Relaxed structures from a DFT study of these cases:
- an O vacancy near the interface of amorphous Al2O3 on amorphous In3GaZn2O8
- an O vacancy with added H near the interface of amorphous Al2O3 on amorphous In3GaZn2O8

They can include metastable forms and reference structures, such as a clean host or a free molecule. Learned potentials proposed many of the starting structures, and made any amorphous part.

A periodic cell (Al52Ga10HIn30O157Zn20, charge +3), relaxed in r2SCAN:
270
Lattice="11 0 0 0 11 0 0 0 26.1985" pbc="T T T"
O 7.512 9.463 0.229
O 0.304 10.147 0.186
In 8.255 3.491 0.321
In 2.531 3.727 0.632
O 5.574 7.09 0.608
Zn 3.546 0.344 0.714
Zn 6.86 0.207 0.818
O 9.138 5.186 1.026
Ga 5.7 5.206 1.056
In 3.494 7.457 1.083
In 9.367 9.235 1.09
O 5.945 3.174 1.191
O 1.337 7.84 1.185
In 10.889 6.293 1.275
O 3.818 5.211 1.414
Zn 0.002 2.406 1.508
O 9.157 2.238 1.698
O 3.274 9.691 1.676
O 3.345 2.011 1.81
Zn 1.334 9.79 1.944
O 9.302 7.548 2.375
O 5.845 0.054 2.475
O 0.838 0.736 2.526
O 1.278 3.488 2.487
O 8.762 10.587 2.595
Zn 8.35 5.725 2.703
In 5.25 2.073 2.825
O 6.421 5.614 2.843
O 3.991 7.291 3.14
Ga 2.217 1.765 3.314
Ga 10.284 0.167 3.445
Zn 4.154 5.243 3.397
Zn 8.821 2.736 3.501
O 0.461 6.471 3.467
In 4.301 9.617 3.474
O 0.084 9.442 3.57
O 7.099 2.022 3.92
O 9.357 4.518 3.995
Zn 2.226 7.141 4.013
Ga 10.113 7.73 4.06
O 3.61 0.619 4.179
In 7.244 10.736 4.181
O 4.641 3.537 4.266
In 0.567 4.437 4.253
O 6.029 9.014 4.442
O 9.966 1.499 4.626
In 6.349 6.943 4.608
O 2.579 5.351 4.755
O 1.706 2.514 4.939
O 2.789 8.808 4.904
O 8.485 7.16 5.008
Zn 1.044 9.571 5.248
In 6.352 2.956 5.628
O 8.709 10.193 5.73
O 6.768 5.048 5.836
O 10.867 8.06 5.828
O 6.275 0.657 5.949
In 3.146 3.774 5.896
Zn 4.273 0.689 5.983
In 8.902 5.038 6.029
O 0.037 4.808 6.25
O 5.096 6.945 6.336
In 9.203 1.055 6.547
Zn 1.254 1.522 6.56
In 3.733 8.347 6.701
O 8.188 2.968 6.775
O 1.375 10.564 6.807
O 4.622 2.596 6.858
Zn 0.405 6.529 6.945
In 8.947 8.398 6.87
O 4.268 10.242 7.369
Zn 5.719 5.516 7.465
O 2.074 3.076 7.61
O 9.341 6.416 7.608
O 10.746 1.694 7.68
O 1.972 7.642 7.784
In 6.457 10.704 7.781
O 7.261 8.809 8.062
Ga 1.03 9.355 8.137
O 8.239 0.659 8.474
O 4.083 5.148 8.587
O 10.321 8.942 8.658
In 3.783 2.896 8.794
In 7.89 2.801 8.866
O 6.858 4.726 8.99
In 0.373 3.052 9.065
O 5.464 0.944 9.218
Zn 8.727 5.639 9.242
Zn 2.56 6.402 9.287
In 3.848 10.569 9.483
O 9.531 3.924 9.653
O 1.817 9.874 9.701
O 4.905 8.813 9.864
O 2.838 1.364 9.955
In 7.016 8.38 10.063
O 1.847 3.804 10.329
Ga 10.482 8.029 10.304
O 0.823 6.773 10.407
In 8.969 0.12 10.462
O 10.553 1.482 10.514
In 5.265 5.098 10.454
O 8.82 7.171 10.459
Zn 1.141 0.457 10.637
O 7.78 1.974 10.838
O 4.64 3.17 10.751
Zn 5.891 1.645 11.007
O 3.43 6.186 11.091
H 2.251 9.257 11.07
O 6.274 6.731 11.235
O 7.347 10.069 11.246
Ga 2.87 2.624 11.531
O 10.265 9.521 11.487
In 4.464 7.847 11.689
In 9.291 3.018 11.812
O 2.921 9.285 11.816
In 1.518 5.323 11.861
Zn 8.084 6.373 12.157
O 1.944 1.138 12.349
O 10.845 4.151 12.42
O 7.882 4.532 12.508
O 5.256 1.153 12.757
O 2.826 3.925 12.833
Zn 6.127 10.433 12.777
O 9.904 1.448 13.288
O 5.293 8.725 13.293
Ga 9.926 9.044 13.269
O 8.517 7.812 13.374
Ga 0.707 1.491 13.641
In 2.275 9.773 13.629
O 0.636 8.391 13.757
O 1.036 5.703 14.086
Ga 5.855 2.081 14.215
O 5.622 3.925 14.166
Al 7.485 4.264 14.219
Al 10.957 4.32 14.153
Zn 3.749 4.344 14.387
O 7.649 2.482 14.516
In 6.94 8.426 14.606
O 1.192 0.069 14.723
O 0.861 2.935 14.744
O 6.671 10.541 14.696
O 9.499 9.98 14.819
O 9.379 4.641 14.863
Al 0.702 7.138 14.996
In 9.038 1.069 15.223
O 7.2 5.798 15.271
O 2.977 9.294 15.549
O 3.97 5.875 15.767
O 10.132 7.277 15.813
O 5.229 1.557 15.931
Al 8.899 5.993 15.923
O 5.517 7.708 16.045
Al 3.6 7.686 16.147
O 3.002 3.57 16.242
Al 6.192 0.078 16.302
O 1.887 6.96 16.263
Al 9.715 8.994 16.292
Al 1.791 10.524 16.349
Al 5.705 5.866 16.352
Al 1.131 2.654 16.512
O 8.023 8.474 16.588
O 10.31 2.107 16.694
Al 2.292 5.212 16.678
O 7.841 0.399 16.885
O 2.015 1.181 16.908
Al 4.504 2.864 16.952
O 0.615 4.35 17.033
O 0.256 9.693 16.971
O 5.681 4.213 17.165
O 5.452 9.87 17.374
Al 9.675 3.559 17.485
O 8.807 5.133 17.452
Al 6.525 8.295 17.527
O 7.949 2.89 17.914
O 6.583 6.413 17.966
O 3.798 7.814 17.957
Al 7.194 4.49 18.122
O 2.567 10.245 18.142
Al 7.869 1.234 18.43
O 2.509 5.346 18.433
Al 4.094 9.476 18.433
O 4.163 2.061 18.458
Al 2.485 1.167 18.73
Al 0.773 9.628 18.709
O 1.373 2.618 18.824
Al 2.647 6.981 19.018
Al 1.075 4.412 19.109
O 6.414 0.588 19.215
O 10.13 3.52 19.247
O 1.28 8.025 19.218
O 6.785 8.57 19.269
O 10.102 9.114 19.316
O 9.296 0.907 19.428
O 10.981 5.772 19.489
O 0.791 0.242 19.555
Al 10.848 1.879 19.579
Al 7.172 6.827 19.714
O 7.462 4.781 19.881
Al 5.019 1.555 19.966
Al 10.615 7.462 19.968
Al 9.389 5.066 20.067
O 8.876 6.837 20.095
O 4.499 9.389 20.186
Al 9.421 10.367 20.307
O 3.326 0.867 20.384
Al 6.342 10.007 20.36
O 3.4 6.8 20.581
O 5.864 2.862 20.936
O 1.798 4.349 20.91
O 5.884 6.415 20.879
O 7.93 10.227 21.134
O 0.399 1.932 21.301
Al 6.068 4.666 21.317
Al 4.79 7.778 21.334
O 5.513 0.387 21.441
Al 0.912 0.216 21.489
Al 3.745 10.489 21.531
O 2.03 9.847 21.563
Al 2.918 5.511 21.669
O 0.126 7.429 21.674
O 9.757 4.683 21.768
O 10.382 10.41 21.754
O 6.138 8.787 21.984
Al 1.354 3.117 22.106
O 4.329 4.574 22.203
Al 6.397 1.731 22.268
Al 1.678 8.178 22.42
Al 0.146 5.776 22.609
O 3.6 8.327 22.598
O 8.092 2.157 22.698
Al 7.538 9.505 22.696
O 7.13 4.792 22.815
O 1.916 6.349 22.84
Al 8.682 3.881 22.926
O 2.756 2.394 22.957
O 3.923 10.904 23.343
O 0.961 0.444 23.437
O 0.707 4.091 23.367
Al 10.426 9.987 23.444
Al 4.1 3.401 23.515
O 8.976 8.851 23.494
O 5.544 2.38 23.691
O 7.004 10.975 23.661
Al 2.6 0.884 23.888
O 0.727 8.829 23.891
O 4.995 6.426 24.035
O 10.145 5.96 24.052
Al 8.308 1.218 24.238
Al 6.523 5.71 24.234
Al 4.101 7.871 24.211
Al 5.35 10.741 24.386
Al 9.273 7.371 24.489
O 9.757 0.283 24.56
O 9.248 3.518 24.574
O 7.561 7.047 24.839
O 5.341 9.041 24.842
Al 10.94 4.086 24.94
Al 0.441 0.701 25.318
O 3.953 3.388 25.288
O 2.783 8.029 25.351
O 2.259 0.723 25.561
Al 5.632 2.593 25.611
O 6.509 4.534 25.561
Al 1.016 8.5 25.648
O 7.403 1.747 25.665
O 5.146 0.744 25.837
O 0.33 2.434 25.778
Al 6.534 8.152 25.82
O 10.231 7.838 25.903
O 0.919 4.962 26.172

A periodic cell (Al52Ga10HIn30O157Zn20, charge +1), relaxed in r2SCAN:
270
Lattice="11 0 0 0 11 0 0 0 26.1985" pbc="T T T"
O 0.368 10.122 0.206
In 8.29 3.497 0.328
O 7.547 9.456 0.257
In 2.543 3.745 0.614
O 5.577 7.116 0.613
Zn 6.916 0.212 0.824
Zn 3.578 0.361 0.769
O 9.264 5.166 0.983
Ga 5.74 5.227 1.056
In 3.502 7.443 1.101
In 9.417 9.16 1.096
O 5.971 3.174 1.157
O 1.359 7.773 1.185
O 3.86 5.202 1.425
In 0.103 6.076 1.395
Zn 0.046 2.449 1.586
O 9.18 2.233 1.69
O 3.296 9.689 1.723
O 3.305 2.05 1.91
Zn 1.359 9.756 1.956
O 1.064 3.959 2.277
O 9.441 7.501 2.391
O 5.859 0.096 2.458
O 0.869 0.814 2.565
O 8.856 10.55 2.583
Zn 8.473 5.721 2.671
In 5.327 2.117 2.801
O 6.545 5.61 2.761
O 3.989 7.262 3.162
Zn 4.112 5.173 3.419
Ga 10.334 0.132 3.511
Ga 2.342 1.572 3.46
Zn 8.867 2.754 3.494
In 4.321 9.488 3.535
O 0.578 6.508 3.587
O 0.236 9.463 3.618
O 7.167 1.991 3.929
O 9.445 4.519 4.001
Ga 10.207 7.737 4.081
In 7.287 10.713 4.146
O 4.703 3.521 4.232
Zn 2.322 7.123 4.218
O 3.578 0.408 4.252
In 0.653 4.431 4.301
O 6.156 8.944 4.275
In 6.417 6.885 4.543
O 10.05 1.552 4.602
O 2.652 5.302 4.84
O 1.791 2.581 4.904
O 8.551 7.136 4.989
O 2.926 8.735 5.143
Zn 1.172 9.52 5.353
In 6.337 2.901 5.62
O 8.882 10.209 5.564
O 6.868 5.003 5.7
O 10.869 8.097 5.863
Zn 4.346 0.56 6.002
O 6.39 0.55 5.976
In 8.969 5.01 6.04
In 3.162 3.879 6.186
O 5.122 6.859 6.217
O 0.109 4.827 6.298
In 9.165 1.096 6.465
Zn 1.2 1.586 6.522
O 4.557 2.397 6.666
O 8.131 2.979 6.801
In 8.921 8.418 6.765
O 1.281 10.651 6.87
Zn 0.396 6.559 7.021
In 3.852 8.215 6.988
Zn 5.844 5.45 7.317
O 10.649 1.931 7.549
O 4.362 10.256 7.48
O 9.38 6.443 7.642
O 2.14 2.833 7.751
O 1.776 7.769 7.817
O 7.161 8.737 7.801
In 6.486 10.765 7.942
O 4.179 4.72 8.132
Ga 0.952 9.487 8.219
O 8.369 0.569 8.388
In 3.99 2.569 8.751
O 10.198 9.189 8.78
In 7.742 2.761 8.888
O 5.929 1.659 8.99
O 6.815 4.903 8.982
In 0.4 2.997 9.12
O 4.363 7.972 9.108
Zn 8.715 5.558 9.226
In 6.537 7.984 9.604
In 4.002 10.088 9.583
O 9.438 3.807 9.718
Zn 2.217 7.448 9.717
O 1.899 9.617 9.846
O 3.348 0.987 9.994
In 4.832 5.231 10.102
O 6.071 10.007 10.134
In 9.31 0.09 10.155
O 8.469 7.197 10.337
Ga 10.12 8.061 10.302
O 10.925 1.303 10.389
O 1.865 3.753 10.396
O 0.468 6.876 10.548
Zn 1.592 0.451 10.687
O 4.624 3.27 10.773
O 7.927 1.64 10.905
Zn 5.914 1.612 11.002
O 3.157 6.357 10.999
O 5.94 6.671 11.213
O 9.851 9.52 11.488
Ga 3.005 2.876 11.688
In 1.36 5.334 11.813
H 6.253 9.418 11.769
In 9.192 2.941 11.886
Zn 7.819 6.411 12.068
In 4.298 7.667 12.187
O 2.116 1.38 12.343
O 10.873 3.909 12.408
O 7.954 4.584 12.552
O 5.91 9.031 12.615
O 5.169 1.367 12.778
O 2.876 4.232 12.897
O 9.976 1.404 13.313
Ga 9.863 9.033 13.281
O 8.471 7.758 13.351
Zn 4.922 10.588 13.361
In 2.376 9.561 13.479
Ga 0.805 1.491 13.613
O 0.569 8.424 13.712
O 0.758 5.751 13.895
O 3.728 7.094 14.021
Al 10.944 4.238 14.128
Zn 3.989 5.08 14.14
Ga 5.802 2.27 14.245
O 5.681 4.102 14.206
Al 7.55 4.311 14.259
O 7.644 2.493 14.439
In 7.088 8.598 14.641
O 1.249 10.972 14.555
O 0.901 2.917 14.767
O 9.319 9.95 14.812
O 6.193 10.453 14.798
Al 0.685 7.118 14.917
O 9.411 4.535 14.957
In 9.092 1.149 15.228
O 7.294 5.767 15.375
O 2.969 9.273 15.559
O 10.13 7.284 15.803
O 5.204 1.656 15.929
Al 3.639 7.582 15.861
Al 8.974 5.942 15.981
O 5.619 7.707 15.965
O 4.058 5.749 16.098
O 1.896 6.825 16.123
Al 1.793 10.484 16.219
Al 9.72 8.991 16.303
Al 6.076 0.149 16.391
O 2.923 3.505 16.406
Al 5.79 5.858 16.444
Al 1.221 2.645 16.535
O 10.355 2.062 16.71
Al 2.37 5.174 16.722
O 8.043 8.552 16.66
O 7.781 0.45 16.796
O 2.014 1.1 16.861
O 0.257 9.697 16.92
Al 4.486 2.927 16.991
O 0.573 4.317 17.085
O 5.762 4.17 17.252
O 5.442 9.877 17.439
Al 9.791 3.572 17.474
O 8.88 5.144 17.542
Al 6.514 8.309 17.522
O 8.053 2.878 17.893
O 3.806 7.77 17.861
O 6.623 6.435 17.994
Al 7.272 4.438 18.155
O 2.562 10.225 18.169
Al 7.913 1.224 18.383
O 4.188 2.004 18.447
Al 4.057 9.402 18.4
O 2.49 5.326 18.474
Al 2.511 1.108 18.692
Al 0.804 9.614 18.663
O 1.403 2.564 18.795
Al 2.688 6.973 18.971
Al 1.073 4.376 19.107
O 6.459 0.605 19.192
O 1.299 8.002 19.174
O 10.185 3.494 19.267
O 6.807 8.575 19.273
O 10.129 9.095 19.29
O 9.324 0.872 19.391
O 0.003 5.756 19.507
O 0.789 0.199 19.562
Al 10.88 1.842 19.561
Al 7.198 6.843 19.715
O 7.493 4.751 19.904
Al 5.038 1.542 19.96
Al 9.41 5.056 20.043
Al 10.646 7.45 19.951
O 8.899 6.832 20.092
O 4.508 9.364 20.172
Al 6.362 10.005 20.332
Al 9.458 10.346 20.295
O 3.333 0.856 20.389
O 3.424 6.796 20.556
O 5.875 2.849 20.944
O 1.832 4.306 20.896
O 5.915 6.411 20.883
O 7.954 10.224 21.114
O 0.431 1.899 21.292
Al 6.098 4.657 21.317
Al 4.809 7.775 21.321
O 5.537 0.374 21.413
Al 0.94 0.186 21.475
Al 3.765 10.477 21.513
Al 2.932 5.497 21.634
O 2.057 9.822 21.568
O 9.774 4.671 21.738
O 0.142 7.433 21.661
O 10.402 10.399 21.759
O 6.156 8.791 21.985
Al 1.379 3.09 22.093
O 4.35 4.577 22.199
Al 6.432 1.706 22.269
Al 1.695 8.155 22.418
Al 0.139 5.761 22.583
O 3.62 8.291 22.602
O 8.122 2.174 22.673
Al 7.559 9.524 22.686
O 7.155 4.797 22.824
O 1.916 6.316 22.809
Al 8.718 3.901 22.922
O 2.777 2.391 22.976
O 0.688 4.059 23.33
O 3.956 10.899 23.331
O 0.994 0.421 23.454
Al 4.125 3.404 23.513
O 8.99 8.867 23.496
Al 10.458 9.987 23.458
O 7.03 0.014 23.636
O 5.569 2.377 23.685
Al 2.631 0.87 23.895
O 0.75 8.806 23.89
O 10.075 5.932 23.984
O 5.015 6.417 24.062
Al 8.383 1.285 24.237
Al 6.555 5.725 24.238
Al 4.13 7.87 24.221
Al 5.381 10.755 24.382
Al 9.289 7.372 24.486
O 9.797 0.292 24.58
O 9.286 3.43 24.558
O 7.575 7.069 24.847
O 5.375 9.053 24.833
Al 10.983 4.035 24.927
O 3.993 3.39 25.291
Al 0.486 0.688 25.359
O 2.812 8.033 25.36
O 2.311 0.727 25.578
Al 5.663 2.579 25.602
O 6.571 4.562 25.572
O 7.427 1.752 25.657
Al 1.024 8.442 25.653
O 5.162 0.745 25.841
O 0.382 2.43 25.822
Al 6.553 8.169 25.831
O 10.261 7.825 25.877
O 1.037 5.016 25.982

A periodic cell (Al52Ga10HIn30O157Zn20, charge +1), relaxed in r2SCAN:
270
Lattice="11 0 0 0 11 0 0 0 26.1985" pbc="T T T"
O 0.374 10.135 0.199
In 8.31 3.502 0.301
O 7.546 9.455 0.251
In 2.552 3.762 0.589
O 5.591 7.119 0.609
Zn 6.893 0.206 0.8
Zn 3.575 0.375 0.76
Ga 5.752 5.231 1.043
O 9.282 5.17 0.982
O 5.981 3.185 1.136
In 3.515 7.451 1.093
In 9.418 9.163 1.088
O 1.368 7.786 1.185
O 3.871 5.21 1.416
In 0.119 6.087 1.402
Zn 0.058 2.505 1.552
O 9.199 2.247 1.678
O 3.305 9.699 1.713
O 3.314 2.07 1.898
Zn 1.369 9.76 1.943
O 1.077 3.999 2.275
O 5.847 0.11 2.447
O 9.447 7.514 2.401
O 0.879 0.855 2.518
O 8.863 10.556 2.572
Zn 8.48 5.731 2.659
In 5.341 2.137 2.776
O 6.553 5.614 2.757
O 3.992 7.274 3.159
Ga 10.358 0.175 3.44
Ga 2.339 1.604 3.441
Zn 4.114 5.179 3.408
Zn 8.883 2.778 3.478
In 4.325 9.501 3.53
O 0.586 6.539 3.604
O 0.244 9.5 3.614
O 7.185 2.015 3.893
O 9.457 4.538 4.001
Ga 10.208 7.762 4.094
In 7.294 10.728 4.11
O 4.701 3.52 4.212
Zn 2.333 7.142 4.223
O 6.168 8.95 4.242
O 3.505 0.389 4.25
In 0.664 4.458 4.303
In 6.429 6.898 4.536
O 10.055 1.547 4.579
O 2.675 5.323 4.849
O 1.794 2.607 4.895
O 8.556 7.161 5.007
O 2.946 8.743 5.162
Zn 1.192 9.549 5.338
In 6.332 2.913 5.582
O 8.79 10.228 5.633
O 6.869 5.011 5.685
O 6.299 0.57 5.863
O 10.868 8.142 5.874
Zn 4.275 0.589 5.987
In 8.97 5.02 6.039
In 3.159 3.905 6.206
O 0.115 4.861 6.295
O 5.2 6.919 6.266
In 9.209 1.115 6.455
Zn 1.219 1.604 6.515
O 4.559 2.416 6.659
O 8.112 2.963 6.781
In 8.915 8.43 6.799
O 1.282 10.671 6.868
Zn 0.398 6.589 7.019
In 3.864 8.228 7.007
Zn 5.863 5.447 7.318
O 10.662 2.006 7.51
O 4.391 10.286 7.496
O 9.363 6.45 7.645
O 2.155 2.832 7.756
O 1.796 7.776 7.823
In 6.513 10.813 7.783
O 7.183 8.819 7.907
O 4.187 4.73 8.122
Ga 0.949 9.491 8.205
O 8.374 0.583 8.374
In 4.004 2.552 8.742
O 10.198 9.177 8.765
In 7.734 2.75 8.877
O 5.925 1.58 8.982
O 6.823 4.86 8.969
In 0.406 2.998 9.132
O 4.404 8.039 9.126
Zn 8.719 5.541 9.232
In 4.001 10.11 9.593
O 9.437 3.793 9.712
Zn 2.209 7.482 9.748
In 6.55 7.961 9.652
O 1.895 9.617 9.829
O 3.338 0.989 10
In 4.816 5.22 10.104
In 9.291 0.088 10.161
O 10.927 1.278 10.343
O 8.48 7.18 10.338
Ga 10.122 8.06 10.303
O 1.875 3.761 10.388
O 6.076 9.976 10.369
O 0.469 6.876 10.545
Zn 1.58 0.423 10.705
O 4.631 3.252 10.749
O 7.919 1.648 10.895
Zn 5.922 1.649 11.023
O 3.172 6.376 10.992
O 5.957 6.62 11.202
H 6.098 9.695 11.35
O 9.841 9.518 11.479
Ga 3.003 2.861 11.675
In 1.378 5.344 11.821
In 9.181 2.953 11.89
Zn 7.833 6.407 12.088
In 4.336 7.634 12.242
O 2.093 1.385 12.329
O 10.863 3.936 12.389
O 7.925 4.568 12.545
O 5.881 8.944 12.697
O 5.149 1.359 12.776
O 2.894 4.226 12.871
O 9.966 1.419 13.294
Ga 9.863 9.021 13.281
Zn 5.011 10.552 13.332
O 8.502 7.727 13.366
In 2.382 9.559 13.455
Ga 0.793 1.489 13.61
O 0.569 8.415 13.7
O 0.776 5.741 13.904
O 3.625 7.058 14.029
Al 10.931 4.245 14.116
O 5.661 4.081 14.207
Zn 3.963 5.056 14.163
Ga 5.794 2.246 14.253
Al 7.528 4.302 14.257
O 7.636 2.487 14.438
O 1.245 10.973 14.539
In 7.014 8.582 14.562
O 0.891 2.923 14.752
O 9.345 9.97 14.795
O 6.273 10.516 14.787
O 9.396 4.548 14.935
Al 0.691 7.12 14.914
In 9.08 1.135 15.217
O 7.269 5.76 15.364
O 2.957 9.273 15.549
O 10.132 7.285 15.794
O 5.205 1.656 15.944
Al 3.614 7.576 15.857
O 5.589 7.703 15.95
Al 8.955 5.961 15.958
O 4.042 5.742 16.105
O 1.877 6.827 16.149
Al 1.778 10.483 16.2
Al 9.705 8.992 16.274
Al 6.099 0.156 16.39
O 2.912 3.501 16.397
Al 5.773 5.861 16.439
Al 1.207 2.644 16.52
O 8.025 8.538 16.604
O 10.344 2.072 16.695
Al 2.353 5.171 16.724
O 7.8 0.447 16.816
O 1.994 1.098 16.855
O 0.245 9.697 16.91
Al 4.478 2.931 16.988
O 0.568 4.316 17.084
O 5.751 4.175 17.254
O 5.44 9.881 17.417
Al 9.783 3.58 17.464
O 8.873 5.152 17.52
Al 6.511 8.316 17.488
O 8.047 2.887 17.891
O 3.798 7.775 17.855
O 6.62 6.441 17.98
Al 7.269 4.45 18.142
O 2.558 10.23 18.168
Al 7.913 1.236 18.389
O 4.173 2.009 18.445
Al 4.056 9.407 18.383
O 2.484 5.325 18.475
Al 0.796 9.617 18.649
Al 2.5 1.109 18.681
O 1.396 2.565 18.797
Al 2.678 6.977 18.957
Al 1.065 4.377 19.101
O 6.452 0.612 19.188
O 1.291 8.007 19.169
O 6.808 8.587 19.246
O 10.178 3.502 19.263
O 10.123 9.102 19.287
O 9.318 0.887 19.402
O 10.998 5.76 19.511
O 0.779 0.202 19.556
Al 10.875 1.85 19.559
Al 7.196 6.858 19.694
O 7.492 4.756 19.894
Al 10.641 7.457 19.944
Al 5.027 1.545 19.95
Al 9.404 5.064 20.042
O 8.893 6.84 20.087
O 4.511 9.372 20.16
Al 6.363 10.011 20.316
Al 9.459 10.354 20.291
O 3.325 0.859 20.389
O 3.421 6.806 20.542
O 5.872 2.856 20.927
O 1.831 4.31 20.887
O 5.913 6.419 20.863
O 7.953 10.224 21.106
O 0.429 1.904 21.291
Al 6.099 4.667 21.294
Al 4.806 7.783 21.3
O 5.536 0.378 21.411
Al 0.941 0.19 21.46
Al 3.763 10.478 21.505
Al 2.935 5.502 21.614
O 2.055 9.825 21.565
O 9.764 4.684 21.743
O 0.14 7.438 21.655
O 10.402 10.406 21.757
O 6.159 8.786 21.971
Al 1.384 3.094 22.084
Al 6.424 1.721 22.246
O 4.352 4.584 22.183
Al 1.697 8.159 22.407
Al 0.152 5.768 22.566
O 3.626 8.298 22.591
O 8.117 2.158 22.676
Al 7.566 9.509 22.671
O 7.15 4.792 22.806
O 1.927 6.326 22.793
Al 8.707 3.885 22.907
O 2.781 2.394 22.967
O 0.702 4.074 23.314
O 3.95 10.899 23.327
O 0.991 0.424 23.456
Al 4.128 3.411 23.497
O 9.002 8.866 23.487
Al 10.47 9.995 23.454
O 7.031 10.985 23.641
O 5.571 2.379 23.671
Al 2.629 0.877 23.89
O 0.757 8.807 23.885
O 10.14 5.95 24.006
O 5.022 6.416 24.061
Al 8.353 1.232 24.223
Al 6.563 5.724 24.221
Al 4.13 7.867 24.209
Al 5.375 10.746 24.371
O 9.285 3.493 24.548
Al 9.309 7.377 24.479
O 9.794 0.292 24.579
O 7.59 7.067 24.829
O 5.373 9.048 24.828
Al 10.976 4.109 24.901
O 4.005 3.403 25.275
Al 0.482 0.716 25.352
O 2.817 8.033 25.354
O 2.31 0.758 25.576
O 7.432 1.753 25.644
Al 5.672 2.588 25.583
O 6.584 4.567 25.558
Al 1.03 8.45 25.647
O 5.164 0.748 25.827
O 0.377 2.468 25.796
Al 6.56 8.164 25.814
O 10.265 7.837 25.88
O 1.056 5.044 25.978
